Relaxed surfaces of Pt2Ge3 (Pnma)

Miller indices refer to the conventional cell with roughly a = 16.4 Å, b = 3.5 Å, c = 6.2 Å. A slab's termination, or an adsorbate's site, needn't be the most stable one. Unless it was free, the lattice is the bulk crystal's, which may come from another functional.

A (210) slab with O added as an adsorbate (36 Ge, 1 O and 24 Pt atoms), relaxed in r2SCAN with the first 30 atoms held:
61
Lattice="6.2142 0 0 0 17.8021 0 0 0 23.0739" pbc="T T F"
Ge 0.22 5.482 6.009
Ge 2.887 14.383 6.009
Ge 5.303 2.377 6.609
Pt 4.334 6.452 6.631
Ge 4.018 11.278 6.609
Pt 4.988 15.353 6.631
Pt 1.253 3.418 6.943
Pt 1.854 12.32 6.943
Ge 3.635 4.188 7.134
Ge 2.627 8.259 7.093
Ge 5.686 13.089 7.134
Ge 0.48 17.16 7.093
Pt 4.422 0.285 7.348
Pt 4.9 9.186 7.348
Ge 2.135 1.18 7.547
Ge 0.972 10.081 7.547
Pt 1.854 6.085 7.954
Pt 1.253 14.986 7.954
Ge 5.882 7.145 8.435
Ge 3.44 16.046 8.435
Ge 0.386 4.235 9.08
Ge 2.721 13.136 9.08
Pt 4.315 5.116 9.433
Pt 5.006 14.017 9.433
Ge 5.184 0.995 9.611
Ge 4.138 9.896 9.611
Pt 1.269 1.976 9.856
Pt 1.838 10.878 9.856
Ge 2.584 6.911 10.264
Ge 0.523 15.812 10.264
Ge 3.6 2.823 10.183
Ge 5.694 11.763 10.309
Pt 4.952 7.817 10.717
Pt 4.381 16.723 10.756
Ge 1.044 8.787 10.975
Ge 2.069 17.678 10.988
Pt 1.871 4.683 11.131
Pt 1.211 13.551 11.142
Ge 5.861 5.645 11.534
Ge 3.498 14.43 11.485
Ge 0.308 2.655 12.065
Ge 2.783 11.497 12.155
Pt 4.302 3.786 12.337
Pt 4.969 12.571 12.628
Ge 5.275 17.576 13.004
Ge 4.081 8.513 13.074
Pt 1.371 0.645 13.251
Pt 1.799 9.457 13.254
Ge 0.549 14.505 13.433
Ge 2.562 5.556 13.484
Ge 5.741 10.392 13.487
Pt 4.398 15.305 13.582
Pt 4.93 6.259 13.75
Ge 3.807 1.768 13.785
Pt 1.789 3.307 13.895
Pt 1.238 12.23 13.932
Ge 2.229 16.331 13.926
Ge 0.883 7.356 13.975
Ge 3.345 13.236 14.533
Ge 5.735 3.951 14.574
O 4.674 2.597 15.177

A (210) slab with O added as an adsorbate (36 Ge, 1 O and 24 Pt atoms), relaxed in r2SCAN with the first 30 atoms held:
61
Lattice="6.2142 0 0 0 17.8021 0 0 0 23.0739" pbc="T T F"
Ge 0.22 5.482 6.009
Ge 2.887 14.383 6.009
Ge 5.303 2.377 6.609
Pt 4.334 6.452 6.631
Ge 4.018 11.278 6.609
Pt 4.988 15.353 6.631
Pt 1.253 3.418 6.943
Pt 1.854 12.32 6.943
Ge 3.635 4.188 7.134
Ge 2.627 8.259 7.093
Ge 5.686 13.089 7.134
Ge 0.48 17.16 7.093
Pt 4.422 0.285 7.348
Pt 4.9 9.186 7.348
Ge 2.135 1.18 7.547
Ge 0.972 10.081 7.547
Pt 1.854 6.085 7.954
Pt 1.253 14.986 7.954
Ge 5.882 7.145 8.435
Ge 3.44 16.046 8.435
Ge 0.386 4.235 9.08
Ge 2.721 13.136 9.08
Pt 4.315 5.116 9.433
Pt 5.006 14.017 9.433
Ge 5.184 0.995 9.611
Ge 4.138 9.896 9.611
Pt 1.269 1.976 9.856
Pt 1.838 10.878 9.856
Ge 2.584 6.911 10.264
Ge 0.523 15.812 10.264
Ge 3.629 2.865 10.287
Ge 5.691 11.759 10.305
Pt 4.941 7.789 10.719
Pt 4.374 16.695 10.702
Ge 2.076 17.671 10.944
Ge 1.036 8.769 10.966
Pt 1.2 13.558 11.14
Pt 1.881 4.691 11.183
Ge 5.831 5.528 11.535
Ge 3.487 14.449 11.498
Ge 2.75 11.535 12.132
Ge 0.352 2.621 12.167
Pt 4.391 3.602 12.531
Pt 4.941 12.587 12.609
Ge 4.006 8.556 12.964
Ge 5.26 17.437 13.021
Pt 1.327 0.543 13.212
Pt 1.783 9.5 13.246
Ge 5.668 10.419 13.434
Ge 0.523 14.468 13.448
Ge 3.637 1.455 13.478
Ge 2.758 5.421 13.491
Pt 4.973 6.361 13.647
Pt 4.363 15.216 13.658
Pt 1.92 3.215 13.933
Pt 1.203 12.202 13.942
Ge 2.204 16.26 13.957
Ge 0.655 7.683 14.268
Ge 3.311 13.156 14.579
O 1.672 6.228 14.842
Ge 0.272 4.758 14.874

A (210) slab (36 Ge and 24 Pt atoms), relaxed in r2SCAN with the first 30 atoms held:
60
Lattice="6.2142 0 0 0 17.8021 0 0 0 23.0739" pbc="T T F"
Ge 0.22 5.482 6.009
Ge 2.887 14.383 6.009
Ge 5.303 2.377 6.609
Pt 4.334 6.452 6.631
Ge 4.018 11.278 6.609
Pt 4.988 15.353 6.631
Pt 1.253 3.418 6.943
Pt 1.854 12.32 6.943
Ge 3.635 4.188 7.134
Ge 2.627 8.259 7.093
Ge 5.686 13.089 7.134
Ge 0.48 17.16 7.093
Pt 4.422 0.285 7.348
Pt 4.9 9.186 7.348
Ge 2.135 1.18 7.547
Ge 0.972 10.081 7.547
Pt 1.854 6.085 7.954
Pt 1.253 14.986 7.954
Ge 5.882 7.145 8.435
Ge 3.44 16.046 8.435
Ge 0.386 4.235 9.08
Ge 2.721 13.136 9.08
Pt 4.315 5.116 9.433
Pt 5.006 14.017 9.433
Ge 5.184 0.995 9.611
Ge 4.138 9.896 9.611
Pt 1.269 1.976 9.856
Pt 1.838 10.878 9.856
Ge 2.584 6.911 10.264
Ge 0.523 15.812 10.264
Ge 3.632 2.861 10.315
Ge 5.689 11.763 10.311
Pt 4.946 7.803 10.727
Pt 4.375 16.702 10.723
Ge 1.033 8.781 10.972
Ge 2.074 17.68 10.964
Pt 1.902 4.654 11.129
Pt 1.205 13.556 11.134
Ge 5.833 5.54 11.49
Ge 3.489 14.442 11.491
Ge 0.337 2.639 12.147
Ge 2.773 11.537 12.146
Pt 4.362 3.692 12.619
Pt 4.962 12.594 12.621
Ge 4.079 8.602 13.031
Ge 5.245 17.501 13.029
Pt 1.318 0.596 13.228
Pt 1.792 9.5 13.235
Ge 2.583 5.593 13.427
Ge 0.531 14.496 13.432
Ge 3.591 1.524 13.479
Ge 5.733 10.425 13.477
Pt 4.965 6.362 13.622
Pt 4.363 15.261 13.623
Pt 1.881 3.332 13.947
Pt 1.229 12.235 13.946
Ge 0.914 7.403 13.965
Ge 2.203 16.305 13.962
Ge 5.992 4.309 14.582
Ge 3.336 13.202 14.576

A (210) slab with CO added as an adsorbate (1 C, 36 Ge, 1 O and 24 Pt atoms), relaxed in r2SCAN with the first 30 atoms held:
62
Lattice="6.2142 0 0 0 17.8021 0 0 0 23.0739" pbc="T T F"
Ge 0.22 5.482 6.009
Ge 2.887 14.383 6.009
Ge 5.303 2.377 6.609
Pt 4.334 6.452 6.631
Ge 4.018 11.278 6.609
Pt 4.988 15.353 6.631
Pt 1.253 3.418 6.943
Pt 1.854 12.32 6.943
Ge 3.635 4.188 7.134
Ge 2.627 8.259 7.093
Ge 5.686 13.089 7.134
Ge 0.48 17.16 7.093
Pt 4.422 0.285 7.348
Pt 4.9 9.186 7.348
Ge 2.135 1.18 7.547
Ge 0.972 10.081 7.547
Pt 1.854 6.085 7.954
Pt 1.253 14.986 7.954
Ge 5.882 7.145 8.435
Ge 3.44 16.046 8.435
Ge 0.386 4.235 9.08
Ge 2.721 13.136 9.08
Pt 4.315 5.116 9.433
Pt 5.006 14.017 9.433
Ge 5.184 0.995 9.611
Ge 4.138 9.896 9.611
Pt 1.269 1.976 9.856
Pt 1.838 10.878 9.856
Ge 2.584 6.911 10.264
Ge 0.523 15.812 10.264
Ge 3.618 2.846 10.247
Ge 5.687 11.762 10.314
Pt 4.948 7.81 10.733
Pt 4.375 16.705 10.727
Ge 2.068 17.686 10.949
Ge 1.035 8.787 10.977
Pt 1.201 13.555 11.139
Pt 1.916 4.64 11.151
Ge 5.856 5.571 11.47
Ge 3.486 14.437 11.484
Ge 0.413 2.748 12.209
Ge 2.764 11.527 12.151
Pt 4.336 3.726 12.517
Pt 4.95 12.597 12.626
Ge 4.063 8.606 13.041
Ge 5.262 17.52 13.026
Pt 1.316 0.623 13.204
Pt 1.776 9.488 13.249
Ge 3.586 1.542 13.311
Ge 2.55 5.566 13.415
Ge 0.517 14.5 13.432
Ge 5.722 10.432 13.493
Pt 4.934 6.363 13.577
Pt 4.351 15.288 13.605
Pt 1.224 12.24 13.945
Ge 2.184 16.327 13.929
Ge 0.878 7.389 13.98
Pt 1.897 3.278 14.25
Ge 5.822 4.266 14.569
Ge 3.322 13.229 14.565
C 2.552 3.33 16.032
O 2.839 3.396 17.137
